Relaxed structures: P63mc CdS(11-20) on Pmc21 ScAlN2(010) [wurtzite (10-10)]

2 cells of CdS(11-20) on 6 of ScAlN2(010), with [0001] along [100]; the film is strained by +3.0% and −1.7% in the plane and −0.9% along its normal. The learned potential PET-MAD placed the film on the substrate, for up to three pairs of terminations. DFT then relaxed up to 6 Å on each side of the interface, with the rest of the substrate held and the rest of the film rigid, and the same atoms of each slab alone.

The interface (48 Al, 36 Cd, 96 N, 36 S and 48 Sc atoms), relaxed in r2SCAN+rVV10:
264
Lattice="6.6435 0 0 0 14.8017 0 0 0 53.76" pbc="T T F"
N 3.315 2.862 6.987
N 6.637 2.862 6.987
Sc 3.316 4.903 6.962
Sc 6.638 4.903 6.962
N 3.315 7.796 6.987
N 6.637 7.796 6.987
Sc 3.316 9.837 6.962
Sc 6.638 9.837 6.962
N 3.315 12.73 6.987
N 6.637 12.73 6.987
Sc 3.316 14.771 6.962
Sc 6.638 14.771 6.962
Al 1.654 2.433 7.824
Al 4.976 2.433 7.824
Al 1.654 7.367 7.824
Al 4.976 7.367 7.824
Al 1.654 12.3 7.824
Al 4.976 12.3 7.824
N 1.654 0.511 7.969
N 4.976 0.511 7.969
N 1.654 5.445 7.969
N 4.976 5.445 7.969
N 1.654 10.379 7.969
N 4.976 10.379 7.969
N 1.655 2.97 9.638
N 4.977 2.97 9.638
N 1.655 7.904 9.638
N 4.977 7.904 9.638
N 1.655 12.838 9.638
N 4.977 12.838 9.638
Al 1.656 4.844 9.758
Al 4.978 4.844 9.758
Al 1.656 9.778 9.758
Al 4.978 9.778 9.758
Al 1.656 14.712 9.758
Al 4.978 14.712 9.758
N 3.317 0.309 10.663
N 6.639 0.309 10.663
Sc 3.318 2.473 10.71
Sc 6.64 2.473 10.71
N 3.317 5.243 10.663
N 6.639 5.243 10.663
Sc 3.318 7.407 10.71
Sc 6.64 7.407 10.71
N 3.317 10.177 10.663
N 6.639 10.177 10.663
Sc 3.318 12.341 10.71
Sc 6.64 12.341 10.71
Sc 0 0.003 12.779
Sc 3.322 0.003 12.779
N 0 2.775 12.827
N 3.322 2.775 12.827
Sc 0 4.937 12.779
Sc 3.322 4.937 12.779
N 0 7.709 12.827
N 3.322 7.709 12.827
Sc 0 9.871 12.779
Sc 3.322 9.871 12.779
N 0 12.643 12.827
N 3.322 12.643 12.827
Al 1.661 2.375 13.754
Al 4.983 2.375 13.754
Al 1.661 7.309 13.754
Al 4.983 7.309 13.754
Al 1.661 12.243 13.754
Al 4.983 12.243 13.754
N 1.661 0.497 13.873
N 4.983 0.497 13.873
N 1.661 5.431 13.873
N 4.983 5.431 13.873
N 1.661 10.364 13.873
N 4.983 10.364 13.873
N 1.661 2.964 15.526
N 4.983 2.964 15.526
N 1.661 7.897 15.526
N 4.983 7.897 15.526
N 1.661 12.831 15.526
N 4.983 12.831 15.526
Al 1.661 4.842 15.645
Al 4.983 4.842 15.645
Al 1.661 9.776 15.645
Al 4.983 9.776 15.645
Al 1.661 14.71 15.645
Al 4.983 14.71 15.645
N 0 0.308 16.572
N 3.322 0.308 16.572
Sc 0 2.47 16.619
Sc 3.322 2.47 16.619
N 0 5.242 16.572
N 3.322 5.242 16.572
Sc 0 7.404 16.619
Sc 3.322 7.404 16.619
N 0 10.176 16.572
N 3.322 10.176 16.572
Sc 0 12.338 16.619
Sc 3.322 12.338 16.619
Sc 0 0.003 18.695
Sc 3.322 0.003 18.695
N 0 2.775 18.743
N 3.322 2.775 18.743
Sc 0 4.937 18.695
Sc 3.322 4.937 18.695
N 0 7.709 18.743
N 3.322 7.709 18.743
Sc 0 9.871 18.695
Sc 3.322 9.871 18.695
N 0 12.643 18.743
N 3.322 12.643 18.743
Al 1.661 2.375 19.67
Al 4.983 2.375 19.67
Al 1.661 7.309 19.67
Al 4.983 7.309 19.67
Al 1.661 12.243 19.67
Al 4.983 12.243 19.67
N 1.661 0.497 19.789
N 4.983 0.497 19.789
N 1.661 5.431 19.789
N 4.983 5.431 19.789
N 1.661 10.364 19.789
N 4.983 10.364 19.789
N 1.661 2.964 21.441
N 4.983 2.964 21.441
N 1.661 7.897 21.441
N 4.983 7.897 21.441
N 1.661 12.831 21.441
N 4.983 12.831 21.441
Al 1.661 4.842 21.56
Al 4.983 4.842 21.56
Al 1.661 9.776 21.56
Al 4.983 9.776 21.56
Al 1.661 14.71 21.56
Al 4.983 14.71 21.56
N 0 0.308 22.487
N 3.322 0.308 22.487
Sc 0 2.47 22.535
Sc 3.322 2.47 22.535
N 0 5.242 22.487
N 3.322 5.242 22.487
Sc 0 7.404 22.535
Sc 3.322 7.404 22.535
N 0 10.176 22.487
N 3.322 10.176 22.487
Sc 0 12.338 22.535
Sc 3.322 12.338 22.535
Sc 0.012 0.007 24.617
Sc 0.012 4.92 24.593
Sc 3.338 4.934 24.593
N 0.003 7.716 24.634
Sc 3.333 9.887 24.608
Sc 6.642 9.879 24.592
Sc 3.314 14.787 24.595
N 0.015 2.763 24.661
N 3.317 2.785 24.657
N 3.335 7.72 24.651
N 3.323 12.636 24.651
N 6.638 12.66 24.666
Al 1.662 7.298 25.522
Al 1.673 2.373 25.615
Al 4.98 2.362 25.55
Al 4.999 7.317 25.575
Al 4.976 12.247 25.606
Al 1.661 12.255 25.597
N 1.684 0.496 25.719
N 4.967 0.486 25.664
N 1.674 5.419 25.666
N 5.002 5.44 25.663
N 1.654 10.377 25.653
N 5.001 10.363 25.702
N 4.993 2.969 27.317
N 1.618 7.899 27.278
N 1.653 2.974 27.429
Al 5.006 4.885 27.437
N 5.027 7.892 27.371
Al 1.633 9.808 27.416
N 1.696 12.802 27.387
N 4.901 12.809 27.396
Al 4.939 14.706 27.439
Al 1.683 4.882 27.454
Al 5.025 9.797 27.487
Al 1.701 14.703 27.504
N 6.613 0.27 28.293
N 0.018 5.308 28.304
N 3.357 5.378 28.297
N 3.301 10.013 28.308
N 3.352 0.474 28.375
Sc 6.587 2.317 28.421
Sc 0.054 7.418 28.437
Sc 3.267 7.671 28.387
N 0.044 10.222 28.366
Sc 3.385 2.57 28.464
Sc 3.309 12.077 28.542
Sc 6.631 12.628 28.514
Cd 0.456 4.758 30.417
Cd 3.683 14.532 30.4
Cd 3.773 5.522 30.463
Cd 0.385 10.405 30.472
S 4.93 3.258 30.556
S 1.596 7.04 30.614
S 1.595 13.007 30.643
S 4.917 12.024 30.676
Cd 0.524 0.024 31.992
S 1.355 2.694 31.954
S 4.672 7.563 32.014
Cd 3.854 10.203 32.035
S 4.721 0.286 32.578
S 1.405 9.954 32.647
Cd 3.768 2.584 32.714
Cd 0.437 7.647 32.778
Cd 0.555 3.692 34.215
Cd 3.871 6.516 34.242
S 4.645 11.211 34.335
S 1.325 13.864 34.314
Cd 0.516 11.494 34.44
Cd 3.843 13.588 34.414
S 4.693 4.071 34.465
S 1.371 6.134 34.496
Cd 0.517 0.194 36.406
S 4.622 0.223 36.407
S 1.3 2.62 36.407
Cd 3.839 2.65 36.408
Cd 0.517 7.595 36.406
S 4.622 7.624 36.407
S 1.3 10.021 36.407
Cd 3.839 10.051 36.408
Cd 0.517 3.894 38.462
S 4.622 3.924 38.463
S 1.3 6.321 38.462
Cd 3.839 6.351 38.464
Cd 0.517 11.295 38.462
S 4.622 11.325 38.463
S 1.3 13.722 38.462
Cd 3.839 13.751 38.464
Cd 0.517 0.194 40.518
S 4.622 0.223 40.519
S 1.3 2.62 40.518
Cd 3.839 2.65 40.519
Cd 0.517 7.595 40.518
S 4.622 7.624 40.519
S 1.3 10.021 40.518
Cd 3.839 10.051 40.519
Cd 0.49 3.916 42.521
Cd 3.814 6.327 42.522
Cd 0.49 11.317 42.521
Cd 3.814 13.728 42.522
S 4.586 3.905 42.6
S 1.266 6.339 42.597
S 4.586 11.306 42.6
S 1.266 13.74 42.597
S 4.581 0.19 44.597
S 1.258 2.654 44.595
S 4.581 7.591 44.597
S 1.258 10.055 44.595
Cd 0.499 0.217 44.703
Cd 3.819 2.624 44.705
Cd 0.499 7.618 44.703
Cd 3.819 10.025 44.705
Cd 0.212 4.3 46.174
Cd 3.537 5.942 46.174
Cd 0.212 11.701 46.174
Cd 3.537 13.343 46.174
S 4.541 3.796 46.798
S 1.219 6.448 46.797
S 4.541 11.196 46.798
S 1.219 13.849 46.797

The strained slab of P63mc CdS(11-20) alone (36 Cd and 36 S atoms), relaxed in r2SCAN+rVV10:
72
Lattice="6.6435 0 0 0 14.8017 0 0 0 30.24" pbc="T T F"
S 4.562 3.788 6.786
S 1.241 6.442 6.79
S 4.562 11.189 6.786
S 1.241 13.843 6.79
Cd 0.235 4.297 7.411
Cd 3.558 5.933 7.411
Cd 0.235 11.698 7.411
Cd 3.558 13.334 7.411
Cd 0.52 0.212 8.881
Cd 3.842 2.619 8.879
Cd 0.52 7.613 8.881
Cd 3.842 10.019 8.879
S 4.604 0.184 8.988
S 1.282 2.647 8.988
S 4.604 7.585 8.988
S 1.282 10.048 8.988
S 4.606 3.9 10.987
S 1.284 6.332 10.987
S 4.606 11.301 10.987
S 1.284 13.733 10.987
Cd 0.51 3.909 11.059
Cd 3.833 6.322 11.06
Cd 0.51 11.31 11.059
Cd 3.833 13.722 11.06
Cd 0.537 0.188 13.062
S 4.642 0.217 13.063
S 1.32 2.614 13.063
Cd 3.859 2.644 13.064
Cd 0.537 7.588 13.062
S 4.642 7.618 13.063
S 1.32 10.015 13.063
Cd 3.859 10.045 13.064
Cd 0.537 3.888 15.118
S 4.642 3.918 15.119
S 1.32 6.315 15.118
Cd 3.859 6.345 15.12
Cd 0.537 11.289 15.118
S 4.642 11.319 15.119
S 1.32 13.716 15.118
Cd 3.859 13.745 15.12
Cd 0.537 0.188 17.174
S 4.642 0.217 17.175
S 1.32 2.614 17.174
Cd 3.859 2.644 17.175
Cd 0.537 7.588 17.174
S 4.642 7.618 17.175
S 1.32 10.015 17.174
Cd 3.859 10.045 17.175
Cd 0.51 3.91 19.177
Cd 3.834 6.321 19.178
Cd 0.51 11.311 19.177
Cd 3.834 13.722 19.178
S 4.606 3.899 19.256
S 1.286 6.333 19.253
S 4.606 11.3 19.256
S 1.286 13.734 19.253
S 4.601 0.184 21.253
S 1.277 2.648 21.251
S 4.601 7.585 21.253
S 1.277 10.049 21.251
Cd 0.519 0.211 21.358
Cd 3.839 2.619 21.361
Cd 0.519 7.612 21.358
Cd 3.839 10.019 21.361
Cd 0.232 4.294 22.83
Cd 3.556 5.936 22.83
Cd 0.232 11.695 22.83
Cd 3.556 13.337 22.83
S 4.561 3.79 23.454
S 1.239 6.442 23.452
S 4.561 11.19 23.454
S 1.239 13.843 23.452
